Relaxed structures from a DFT study of B on Ge's site next to P on Si's site in SiGe (F-43m)

They can include metastable forms and reference structures, such as a clean host or a free molecule. Learned potentials proposed many of the starting structures, and made any amorphous part.

A periodic cell (BGe127PSi127), relaxed in HSE06:
256
Lattice="-11.1025 11.1025 11.1025 11.1025 -11.1025 11.1025 11.1025 11.1025 -11.1025" pbc="T T T"
Ge 8.326 8.326 -8.326
Si 9.711 6.937 -6.936
Si 6.936 9.714 -6.936
Si 9.708 12.491 -6.933
Ge 11.101 8.326 -5.55
Ge 5.55 13.88 -5.551
Ge 5.551 8.324 -5.548
Ge 8.315 11.103 -5.54
Si 15.263 4.161 -4.161
Si 6.94 6.933 -4.165
Si 12.489 6.929 -4.169
Si 4.158 9.714 -4.16
Si 9.712 9.714 -4.161
Si 4.163 15.266 -4.161
Si 6.92 12.492 -4.145
Ge 2.777 2.776 -2.776
Ge 19.422 2.778 -2.777
Ge 11.099 5.528 -2.796
Ge 5.55 5.55 -2.775
Ge 2.775 8.337 -2.761
Ge 8.323 8.324 -2.776
Ge 13.88 8.32 -2.777
Ge 5.522 11.099 -2.746
Si 15.264 1.389 -1.389
Si 20.813 1.389 -1.39
Si 1.388 4.165 -1.386
Si 6.941 4.159 -1.393
Si 12.491 4.162 -1.389
Si 4.16 6.937 -1.385
Si 9.714 6.926 -1.399
Si 6.935 9.714 -1.383
Si 12.491 9.711 -1.39
Si 6.936 15.266 -1.388
Si 4.163 18.039 -1.388
Si 4.123 12.501 -1.348
Si 1.398 15.226 -1.347
Ge 5.552 2.776 -0.002
Ge 11.1 2.775 -0.001
Ge 16.654 2.778 -0.001
Ge 2.771 5.554 0.005
Ge 8.32 5.553 -0.002
Ge 13.88 5.552 0
Ge 5.536 8.337 0.001
Ge 11.101 8.319 -0.007
Ge 8.327 11.102 0.001
Ge 5.552 13.875 0.004
Ge 2.772 16.655 0.004
Ge -0.001 19.43 0.001
Ge -0.022 8.379 0.068
Ge 2.716 11.103 0.059
Ge 0 13.819 0.06
Si 4.163 -1.388 1.387
Si 20.812 -1.387 1.387
Si 1.39 1.388 1.385
Si 6.938 1.388 1.387
Si 12.493 1.391 1.388
Si 18.041 1.389 1.388
Si -1.386 4.169 1.391
Si 4.161 4.165 1.387
Si 9.71 4.166 1.387
Si 15.282 4.18 1.39
Si 6.928 6.945 1.389
Si 12.491 6.939 1.388
Si 1.388 6.951 1.387
Si 4.143 9.71 1.414
Si 9.715 9.71 1.386
Si 6.938 12.486 1.392
Si -1.393 15.246 1.414
Si 4.123 15.226 1.377
Si 1.383 18.041 1.392
P 1.23 12.333 1.545
Si -1.199 9.904 1.554
B 0.034 11.137 2.741
Ge 2.774 -2.775 2.777
Ge -0.002 0.001 2.777
Ge 5.55 0 2.776
Ge 11.1 -0.001 2.775
Ge 16.653 -0.001 2.775
Ge -2.776 2.778 2.776
Ge 2.775 2.777 2.778
Ge 8.318 2.783 2.777
Ge 13.886 2.784 2.774
Ge -0.001 5.563 2.777
Ge 5.527 5.572 2.779
Ge 11.101 5.551 2.775
Ge 8.325 8.326 2.777
Ge -2.701 8.402 2.767
Ge 2.707 8.38 2.797
Ge 5.549 11.1 2.779
Ge -2.724 13.81 2.797
Ge 2.716 13.819 2.776
Ge 5.522 16.625 2.779
Ge -0.003 16.652 2.779
Si 1.222 9.904 3.975
Si -1.199 12.325 3.975
Si 9.712 -4.166 4.164
Si 1.389 -1.387 4.168
Si 6.936 -1.39 4.164
Si 12.491 -1.392 4.162
Si 4.165 1.389 4.167
Si 9.71 1.389 4.162
Si 15.266 1.389 4.164
Si -4.161 4.169 4.165
Si 1.384 4.169 4.161
Si 6.926 4.175 4.164
Si 12.491 4.164 4.164
Si 9.713 6.937 4.166
Si -1.387 6.958 4.163
Si 4.126 6.973 4.159
Si -4.146 9.716 4.163
Si 6.937 9.712 4.167
Si 12.49 9.709 4.17
Si 4.143 12.464 4.168
Si -4.131 15.229 4.159
Si 1.361 15.246 4.168
Si 6.935 15.261 4.165
Si 4.158 18.038 4.165
Ge -2.772 5.559 5.547
Ge 2.77 5.56 5.549
Ge -5.544 8.331 5.547
Ge 5.54 8.329 5.55
Ge 0.009 8.402 5.476
Ge -2.701 11.112 5.476
Ge 2.707 11.081 5.499
Ge -0.022 13.81 5.499
Ge -5.543 13.873 5.549
Ge 5.536 13.878 5.542
Ge -2.775 16.643 5.55
Ge 2.775 16.639 5.542
Ge 8.323 -5.551 5.554
Ge 13.88 -5.549 5.558
Ge 5.551 -2.779 5.554
Ge 11.101 -2.776 5.553
Ge 2.782 -0.001 5.56
Ge 8.326 -0.001 5.553
Ge 13.877 -0.001 5.551
Ge -0.001 2.778 5.551
Ge 5.553 2.778 5.558
Ge 11.101 2.775 5.551
Ge 8.323 5.552 5.555
Ge 13.88 5.551 5.552
Ge 11.102 8.316 5.563
Ge 8.325 11.102 5.552
Si 6.94 -4.162 6.946
Si 12.489 -4.157 6.949
Si 9.711 -1.391 6.941
Si 1.387 1.389 6.94
Si 6.945 1.387 6.949
Si 12.486 1.384 6.94
Si -1.39 4.169 6.936
Si 4.159 4.169 6.937
Si 9.713 4.159 6.943
Si -4.163 6.941 6.938
Si 6.932 6.941 6.938
Si 1.379 6.986 6.892
Si -6.934 9.714 6.936
Si -1.387 9.716 6.921
Si 4.126 9.719 6.906
Si 9.713 9.712 6.942
Si -4.117 12.482 6.892
Si 1.388 12.491 6.927
Si 6.929 12.489 6.933
Si -1.384 15.229 6.906
Si -6.934 15.262 6.937
Si 9.714 -6.927 6.952
Si 4.175 -1.388 6.952
Si 12.491 6.921 6.958
Ge 5.55 -5.552 8.328
Ge 8.328 -2.774 8.338
Ge 0 0 8.327
Ge 11.099 -0.003 8.329
Ge -2.777 2.778 8.328
Ge 2.776 2.778 8.326
Ge 8.336 2.775 8.342
Ge 13.874 2.772 8.326
Ge -5.551 5.552 8.326
Ge 0.001 5.58 8.299
Ge 5.55 5.551 8.327
Ge -8.325 8.327 8.328
Ge -2.772 8.331 8.319
Ge 2.77 8.33 8.318
Ge 8.323 8.324 8.327
Ge -5.524 11.104 8.299
Ge -0.001 11.102 8.316
Ge 5.527 11.1 8.306
Ge -2.774 13.873 8.318
Ge 2.771 13.874 8.325
Ge 11.099 -5.531 8.351
Ge 5.571 -0.003 8.351
Ge 11.099 5.522 8.356
Si 6.941 -6.933 9.719
Si 4.169 -4.161 9.719
Si 12.464 -1.393 9.734
Si -1.388 1.389 9.715
Si 4.164 1.389 9.717
Si 9.71 1.362 9.735
Si 1.385 4.18 9.698
Si 6.936 4.161 9.717
Si -1.389 6.943 9.709
Si 4.159 6.941 9.709
Si 9.713 6.935 9.72
Si -9.714 9.715 9.715
Si -4.161 9.714 9.709
Si 1.384 9.717 9.71
Si 6.926 9.715 9.703
Si -6.923 12.489 9.698
Si -1.386 12.487 9.71
Si 9.718 -4.13 9.751
Si 6.972 -1.383 9.752
Ge 11.1 -8.325 11.103
Ge 8.329 -5.542 11.108
Ge 5.56 -2.773 11.108
Ge 2.776 -0.002 11.103
Ge 0.002 2.784 11.094
Ge 5.553 2.771 11.107
Ge 8.336 5.536 11.103
Ge -2.777 5.551 11.101
Ge 2.776 5.552 11.1
Ge -5.552 8.327 11.101
Ge -0.001 8.327 11.101
Ge 5.553 8.32 11.1
Ge -8.319 11.105 11.094
Ge -2.776 11.102 11.101
Ge 2.775 11.1 11.101
Ge 8.318 11.102 11.096
Ge 8.379 -0.021 11.171
Si 6.986 -4.116 12.499
Si 4.168 -1.385 12.494
Si 1.388 1.391 12.488
Si 6.951 1.388 12.49
Si -1.388 4.164 12.489
Si 4.164 4.162 12.49
Si -4.182 6.921 12.489
Si 1.387 6.939 12.489
Si 6.945 6.929 12.492
Si -1.394 9.709 12.49
Si 4.165 9.711 12.49
Ge 5.579 -5.523 13.876
Ge 2.777 -2.775 13.879
Ge 0 -0.001 13.88
Ge 5.562 -0.001 13.879
Ge -2.775 2.775 13.879
Ge 2.777 2.775 13.881
Ge 5.571 5.528 13.881
Ge 0 5.551 13.879
Ge -2.787 8.316 13.878
Ge 2.782 8.319 13.879
Si 4.169 -4.16 15.267
Si -1.387 1.389 15.271
Si 4.168 1.385 15.264
Si 1.388 4.166 15.27
Si 4.175 6.926 15.266
Ge 2.777 0 16.654
Ge -0.001 2.783 16.662
Si 1.389 1.388 18.042
Ge -0.001 0 19.43

A periodic cell (BGe127PSi127), relaxed in DD-r2SCAN (7.7% exact exchange):
256
Lattice="-11.077 11.077 11.077 11.077 -11.077 11.077 11.077 11.077 -11.077" pbc="T T T"
Ge 8.306 8.307 -8.307
Si 9.689 6.921 -6.92
Si 6.92 9.692 -6.92
Si 9.686 12.462 -6.917
Ge 5.538 8.305 -5.535
Ge 11.075 8.307 -5.537
Ge 8.296 11.077 -5.527
Ge 5.537 13.848 -5.538
Si 15.228 4.151 -4.151
Si 6.924 6.917 -4.155
Si 12.46 6.913 -4.159
Si 9.689 9.692 -4.151
Si 4.154 15.231 -4.152
Si 4.149 9.691 -4.15
Si 6.905 12.463 -4.136
Ge 2.771 2.77 -2.77
Ge 19.378 2.772 -2.771
Ge 5.538 5.538 -2.769
Ge 11.074 5.516 -2.789
Ge 2.768 8.317 -2.755
Ge 8.304 8.305 -2.769
Ge 13.848 8.301 -2.771
Ge 5.51 11.074 -2.741
Si 15.228 1.385 -1.386
Si 20.765 1.385 -1.386
Si 6.924 4.15 -1.39
Si 1.385 4.155 -1.383
Si 12.462 4.152 -1.386
Si 4.151 6.921 -1.382
Si 9.691 6.911 -1.396
Si 6.919 9.691 -1.38
Si 12.462 9.689 -1.386
Si 4.115 12.473 -1.346
Si 1.396 15.193 -1.346
Ge 8.307 0 -0.002
Ge 5.539 2.77 -0.002
Ge 11.074 2.769 -0.001
Ge 16.616 2.771 0
Ge 2.764 5.541 0.005
Ge 8.301 5.54 -0.002
Ge 13.848 5.539 0
Ge 5.524 8.317 0.001
Ge 11.076 8.3 -0.006
Ge 8.308 11.076 0.001
Ge 5.539 13.843 0.004
Ge 2.765 16.617 0.004
Ge -0.002 19.385 0.001
Ge -0.021 8.359 0.066
Ge 2.712 11.077 0.057
Ge -0.001 13.79 0.057
Si 4.153 -1.385 1.384
Si 20.764 -1.384 1.384
Si 1.387 1.385 1.382
Si 6.922 1.384 1.384
Si 12.464 1.387 1.385
Si 17.999 1.386 1.385
Si -1.383 4.159 1.388
Si 4.151 4.155 1.384
Si 9.688 4.156 1.384
Si 15.246 4.17 1.387
Si 1.384 6.935 1.384
Si 6.913 6.929 1.386
Si 12.462 6.923 1.385
Si 4.134 9.687 1.411
Si 9.693 9.688 1.384
Si 6.922 12.457 1.389
Si -1.39 15.212 1.411
Si 4.115 15.193 1.373
Si 1.38 18 1.389
Si -1.201 9.876 1.547
P 1.229 12.306 1.54
B 0.031 11.109 2.738
Ge 2.768 -2.769 2.77
Ge -0.002 0.001 2.771
Ge 5.537 0 2.77
Ge 11.075 -0.002 2.769
Ge 16.614 -0.001 2.769
Ge -2.77 2.771 2.77
Ge 2.768 2.771 2.772
Ge 8.299 2.776 2.77
Ge 13.854 2.777 2.768
Ge -0.001 5.549 2.77
Ge 11.076 5.538 2.769
Ge 5.515 5.558 2.772
Ge 8.306 8.307 2.77
Ge -2.698 8.38 2.761
Ge 2.703 8.358 2.79
Ge 5.536 11.074 2.772
Ge -2.719 13.78 2.79
Ge 2.712 13.79 2.77
Ge -0.003 16.614 2.772
Ge 5.51 16.587 2.773
Si 1.222 9.876 3.97
Si -1.201 12.3 3.97
Si 9.689 -4.156 4.155
Si 1.385 -1.384 4.159
Si 6.92 -1.387 4.155
Si 12.462 -1.389 4.153
Si 4.155 1.386 4.158
Si 9.687 1.386 4.153
Si 15.23 1.386 4.154
Si -4.151 4.159 4.155
Si 1.381 4.159 4.152
Si 6.91 4.165 4.155
Si 12.462 4.154 4.154
Si -1.384 6.941 4.153
Si 9.691 6.92 4.157
Si 4.118 6.955 4.15
Si -4.137 9.693 4.153
Si 6.921 9.689 4.157
Si 12.462 9.686 4.16
Si 4.134 12.436 4.159
Si -4.122 15.195 4.15
Si 1.358 15.212 4.159
Si 6.919 15.226 4.155
Si 4.149 17.996 4.155
Ge 8.304 -5.538 5.542
Ge 13.848 -5.537 5.545
Ge 5.538 -2.772 5.542
Ge 11.075 -2.77 5.54
Ge 2.775 -0.001 5.547
Ge 8.306 -0.001 5.54
Ge 13.845 -0.001 5.538
Ge -0.001 2.771 5.539
Ge 5.54 2.772 5.545
Ge 11.075 2.768 5.538
Ge -2.766 5.546 5.535
Ge 2.763 5.547 5.536
Ge 8.304 5.539 5.542
Ge 13.847 5.538 5.539
Ge -5.531 8.312 5.535
Ge 5.527 8.309 5.537
Ge 11.077 8.297 5.55
Ge 0.008 8.38 5.467
Ge -2.698 11.086 5.467
Ge 2.703 11.056 5.488
Ge 8.306 11.076 5.54
Ge -5.531 13.841 5.536
Ge -0.021 13.78 5.488
Ge 5.524 13.846 5.529
Ge -2.768 16.605 5.537
Ge 2.768 16.601 5.529
Si 9.691 -6.912 6.936
Si 6.924 -4.152 6.93
Si 12.46 -4.148 6.933
Si 4.164 -1.385 6.936
Si 9.689 -1.388 6.925
Si 1.384 1.386 6.924
Si 6.928 1.384 6.933
Si 12.457 1.38 6.924
Si 9.691 4.149 6.927
Si -1.386 4.159 6.92
Si 4.149 4.159 6.922
Si -4.153 6.924 6.922
Si 6.916 6.925 6.922
Si 12.463 6.905 6.941
Si 1.376 6.969 6.878
Si -6.918 9.691 6.92
Si -1.384 9.693 6.906
Si 4.118 9.696 6.891
Si 9.691 9.69 6.926
Si -4.109 12.454 6.878
Si 1.384 12.462 6.912
Si 6.913 12.46 6.918
Si -6.918 15.227 6.922
Si -1.381 15.195 6.891
Ge 5.538 -5.539 8.309
Ge 11.074 -5.519 8.331
Ge 8.309 -2.768 8.319
Ge 0 -0.001 8.308
Ge 5.558 -0.003 8.331
Ge 11.074 -0.003 8.31
Ge -2.77 2.771 8.309
Ge 2.769 2.771 8.307
Ge 8.317 2.769 8.322
Ge 13.842 2.766 8.307
Ge -5.538 5.539 8.307
Ge 5.537 5.538 8.308
Ge 11.073 5.51 8.336
Ge 0.001 5.566 8.281
Ge -8.307 8.307 8.309
Ge -2.766 8.312 8.3
Ge 2.763 8.31 8.3
Ge 8.304 8.304 8.308
Ge -5.512 11.079 8.281
Ge -0.001 11.076 8.297
Ge 5.515 11.074 8.288
Ge -2.767 13.841 8.299
Ge 2.764 13.842 8.306
Si 6.924 -6.918 9.697
Si 4.159 -4.152 9.697
Si 9.696 -4.122 9.728
Si 6.955 -1.381 9.728
Si 12.435 -1.39 9.712
Si -1.385 1.386 9.693
Si 4.155 1.385 9.695
Si 9.687 1.359 9.712
Si -4.156 4.154 9.692
Si 1.382 4.17 9.677
Si 6.92 4.151 9.695
Si -6.924 6.921 9.692
Si -1.386 6.926 9.687
Si 4.149 6.925 9.687
Si 9.691 6.919 9.697
Si -9.692 9.692 9.693
Si -4.151 9.691 9.687
Si 1.381 9.695 9.688
Si 6.91 9.692 9.681
Si -6.908 12.46 9.677
Si -1.383 12.459 9.688
Ge 11.074 -8.306 11.078
Ge 8.31 -5.53 11.083
Ge 5.546 -2.767 11.083
Ge 2.77 -0.002 11.078
Ge 8.358 -0.021 11.143
Ge 0.001 2.777 11.069
Ge 5.54 2.765 11.082
Ge -2.77 5.538 11.075
Ge 2.769 5.539 11.075
Ge 8.317 5.524 11.078
Ge -5.54 8.307 11.075
Ge -0.001 8.308 11.075
Ge 5.54 8.301 11.075
Ge -8.3 11.079 11.069
Ge 2.768 11.075 11.076
Ge 8.299 11.076 11.071
Si 6.968 -4.108 12.47
Si 4.158 -1.382 12.465
Si 1.384 1.387 12.459
Si 6.934 1.385 12.461
Si -1.385 4.154 12.461
Si 4.155 4.152 12.461
Si -4.172 6.905 12.46
Si 1.384 6.923 12.461
Si 6.928 6.913 12.463
Si -1.391 9.687 12.461
Si 4.155 9.689 12.461
Ge 5.565 -5.511 13.845
Ge 2.771 -2.769 13.847
Ge 0 -0.002 13.848
Ge 5.549 -0.001 13.847
Ge -2.769 2.768 13.847
Ge 2.77 2.769 13.849
Ge 0 5.538 13.847
Ge 5.558 5.516 13.849
Ge -2.781 8.297 13.846
Ge 2.775 8.3 13.847
Si 4.159 -4.151 15.232
Si -1.384 1.386 15.235
Si 4.158 1.382 15.229
Si 1.385 4.156 15.235
Si 4.164 6.911 15.232
Ge 2.771 0 16.615
Ge -0.001 2.776 16.624
Si 1.385 1.384 18.001
Ge -0.001 0 19.385

A periodic cell (BGe127PSi127), relaxed in r2SCAN:
256
Lattice="-11.0935 11.0935 11.0935 11.0935 -11.0935 11.0935 11.0935 11.0935 -11.0935" pbc="T T T"
Ge 8.318 8.319 -8.319
Si 9.703 6.932 -6.93
Si 15.248 6.93 -6.932
Si 6.93 9.706 -6.93
Si 9.7 12.481 -6.927
Ge 5.546 8.317 -5.543
Ge 11.091 8.319 -5.545
Ge 8.308 11.094 -5.535
Ge 5.545 13.869 -5.546
Si 15.25 4.157 -4.157
Si 6.934 6.927 -4.161
Si 12.478 6.924 -4.165
Si 4.154 9.706 -4.156
Si 9.703 9.706 -4.157
Si 4.159 15.254 -4.157
Si 6.915 12.482 -4.142
Ge 2.774 2.774 -2.774
Ge 19.406 2.776 -2.775
Ge 5.545 5.546 -2.773
Ge 11.089 5.524 -2.793
Ge 2.772 8.329 -2.759
Ge 8.316 8.317 -2.773
Ge 13.868 8.313 -2.775
Ge 5.518 11.09 -2.745
Si 15.251 1.387 -1.388
Si 20.795 1.387 -1.388
Si 1.386 4.161 -1.384
Si 6.934 4.156 -1.392
Si 12.48 4.158 -1.388
Si 4.156 6.931 -1.384
Si 9.705 6.921 -1.397
Si 6.929 9.706 -1.381
Si 12.48 9.703 -1.388
Si 6.93 15.254 -1.386
Si 4.159 18.025 -1.386
Si 4.121 12.492 -1.348
Si 1.397 15.215 -1.348
Ge 8.319 0 -0.002
Ge 5.546 2.774 -0.002
Ge 11.09 2.773 -0.001
Ge 16.64 2.775 0
Ge 2.768 5.549 0.005
Ge 8.312 5.548 -0.002
Ge 13.868 5.547 0
Ge 5.531 8.329 0.001
Ge 11.092 8.312 -0.006
Ge 8.32 11.093 0.002
Ge 5.547 13.864 0.004
Ge 2.769 16.641 0.004
Ge -0.002 19.414 0.002
Ge -0.022 8.371 0.067
Ge 2.716 11.092 0.057
Ge -0.003 13.81 0.057
Si 4.159 -1.387 1.386
Si 20.795 -1.386 1.386
Si 1.388 1.387 1.384
Si 6.932 1.387 1.386
Si 12.482 1.389 1.387
Si 18.025 1.388 1.387
Si -1.386 4.165 1.39
Si 4.157 4.161 1.386
Si 9.702 4.162 1.386
Si 15.268 4.176 1.389
Si 1.386 6.945 1.386
Si 6.923 6.939 1.388
Si 12.48 6.933 1.387
Si 4.14 9.701 1.413
Si 9.707 9.702 1.386
Si 6.932 12.476 1.391
Si -1.393 15.235 1.413
Si 4.12 15.215 1.376
Si 1.381 18.026 1.391
Si -1.203 9.892 1.55
P 1.228 12.322 1.545
B 0.03 11.125 2.742
Ge 2.771 -2.773 2.775
Ge -0.003 0.001 2.776
Ge 5.545 0 2.775
Ge 11.091 -0.002 2.773
Ge 16.639 -0.001 2.774
Ge -2.774 2.775 2.774
Ge 2.772 2.775 2.776
Ge 8.311 2.78 2.775
Ge 13.874 2.782 2.772
Ge 11.092 5.546 2.774
Ge -0.002 5.558 2.775
Ge 5.522 5.567 2.777
Ge 8.318 8.319 2.775
Ge -2.702 8.393 2.765
Ge 2.706 8.371 2.794
Ge 5.544 11.09 2.777
Ge -2.724 13.8 2.794
Ge 2.716 13.811 2.775
Ge -0.004 16.638 2.777
Ge 5.517 16.612 2.778
Si 1.222 9.892 3.975
Si -1.203 12.317 3.976
Si 9.703 -4.163 4.161
Si 1.387 -1.386 4.165
Si 6.93 -1.389 4.161
Si 12.48 -1.391 4.16
Si 4.161 1.388 4.164
Si 9.701 1.388 4.16
Si 15.252 1.388 4.161
Si -4.158 4.166 4.162
Si 1.382 4.165 4.158
Si 6.92 4.171 4.161
Si 12.48 4.16 4.161
Si 9.705 6.931 4.163
Si -1.387 6.951 4.16
Si 4.123 6.966 4.156
Si -4.144 9.707 4.16
Si 6.931 9.704 4.163
Si 12.48 9.701 4.166
Si 4.14 12.454 4.166
Si -4.129 15.218 4.156
Si 1.36 15.235 4.166
Si 6.929 15.249 4.162
Ge 11.091 -2.774 5.548
Ge 8.318 -0.001 5.548
Ge 13.865 -0.001 5.547
Ge -0.002 2.775 5.547
Ge 11.091 2.772 5.547
Ge 13.868 5.546 5.548
Ge -2.77 5.554 5.543
Ge 2.767 5.555 5.545
Ge -5.54 8.324 5.543
Ge 5.535 8.322 5.546
Ge 0.007 8.393 5.474
Ge -2.702 11.102 5.475
Ge 2.706 11.073 5.496
Ge 8.318 11.092 5.548
Ge -0.022 13.8 5.496
Ge -5.539 13.861 5.545
Ge 5.532 13.866 5.538
Ge -2.773 16.629 5.546
Ge 2.772 16.626 5.538
Ge 8.316 -5.547 5.55
Ge 13.868 -5.545 5.554
Ge 5.546 -2.777 5.55
Ge 2.779 -0.001 5.555
Ge 5.547 2.776 5.554
Ge 8.316 5.547 5.55
Ge 11.092 8.309 5.558
Si 9.705 -6.922 6.946
Si 6.934 -4.159 6.94
Si 12.478 -4.154 6.944
Si 4.17 -1.387 6.946
Si 9.703 -1.39 6.935
Si 1.385 1.388 6.935
Si 6.938 1.386 6.944
Si 12.475 1.382 6.934
Si -1.389 4.166 6.931
Si 4.155 4.166 6.932
Si 9.704 4.155 6.938
Si -4.16 6.935 6.933
Si 6.926 6.935 6.932
Si 1.377 6.979 6.888
Si -6.929 9.706 6.931
Si -1.387 9.708 6.916
Si 4.123 9.711 6.901
Si 9.705 9.704 6.936
Si -4.115 12.472 6.888
Si 1.386 12.481 6.922
Si 6.923 12.479 6.928
Si -6.929 15.249 6.932
Si -1.384 15.218 6.901
Si 12.481 6.916 6.952
Ge 5.545 -5.547 8.322
Ge 11.089 -5.527 8.343
Ge 8.32 -2.772 8.331
Ge -0.001 -0.001 8.321
Ge 5.565 -0.003 8.343
Ge 11.089 -0.003 8.322
Ge -2.775 2.775 8.321
Ge 2.773 2.776 8.32
Ge 8.328 2.773 8.335
Ge 13.862 2.77 8.32
Ge -5.547 5.548 8.32
Ge 5.544 5.546 8.321
Ge 11.089 5.519 8.349
Ge 0 5.574 8.293
Ge -8.319 8.32 8.321
Ge -2.77 8.324 8.313
Ge 2.767 8.323 8.312
Ge 8.316 8.317 8.32
Ge -5.521 11.095 8.293
Ge -0.002 11.093 8.31
Ge 5.523 11.091 8.301
Ge -2.772 13.861 8.312
Ge 2.768 13.862 8.318
Si 6.934 -6.928 9.711
Si 4.164 -4.158 9.711
Si 9.71 -4.128 9.743
Si 6.965 -1.383 9.743
Si 12.453 -1.392 9.726
Si -1.388 1.388 9.707
Si 4.16 1.388 9.709
Si 9.7 1.361 9.726
Si 1.384 4.176 9.691
Si 6.93 4.158 9.71
Si -1.389 6.937 9.702
Si 4.155 6.935 9.702
Si 9.705 6.93 9.712
Si -9.707 9.707 9.707
Si -4.158 9.706 9.702
Si 1.382 9.709 9.702
Si 6.92 9.706 9.696
Si -6.919 12.478 9.691
Si -1.386 12.477 9.702
Ge 11.09 -8.319 11.094
Ge 8.321 -5.538 11.099
Ge 5.554 -2.771 11.099
Ge 2.774 -0.002 11.094
Ge 0.001 2.782 11.086
Ge 5.548 2.769 11.098
Ge -2.775 5.546 11.092
Ge 2.773 5.548 11.092
Ge 8.328 5.533 11.094
Ge -5.549 8.32 11.092
Ge -0.002 8.321 11.092
Ge 5.547 8.314 11.092
Ge -8.313 11.095 11.086
Ge 2.772 11.091 11.093
Ge 8.311 11.093 11.087
Ge 8.37 -0.021 11.16
Si 6.978 -4.114 12.489
Si 4.164 -1.385 12.484
Si 1.386 1.389 12.478
Si 6.944 1.387 12.48
Si -1.388 4.16 12.48
Si 4.16 4.158 12.48
Si -4.179 6.916 12.479
Si 1.385 6.933 12.479
Si 6.938 6.924 12.482
Si -1.394 9.701 12.48
Si 4.161 9.703 12.48
Ge 5.573 -5.52 13.866
Ge 2.774 -2.773 13.868
Ge 0 -0.002 13.869
Ge 5.556 -0.001 13.868
Ge -2.774 2.772 13.868
Ge 2.774 2.773 13.87
Ge -0.001 5.546 13.868
Ge 5.565 5.524 13.87
Ge -2.786 8.309 13.867
Ge 2.779 8.312 13.868
Si 4.164 -4.157 15.255
Si -1.387 1.388 15.258
Si 4.164 1.383 15.252
Si 1.386 4.162 15.258
Si 4.17 6.921 15.254
Ge 2.774 0 16.64
Ge -0.002 2.78 16.649
Si 1.387 1.386 18.028
Ge -0.002 0 19.414
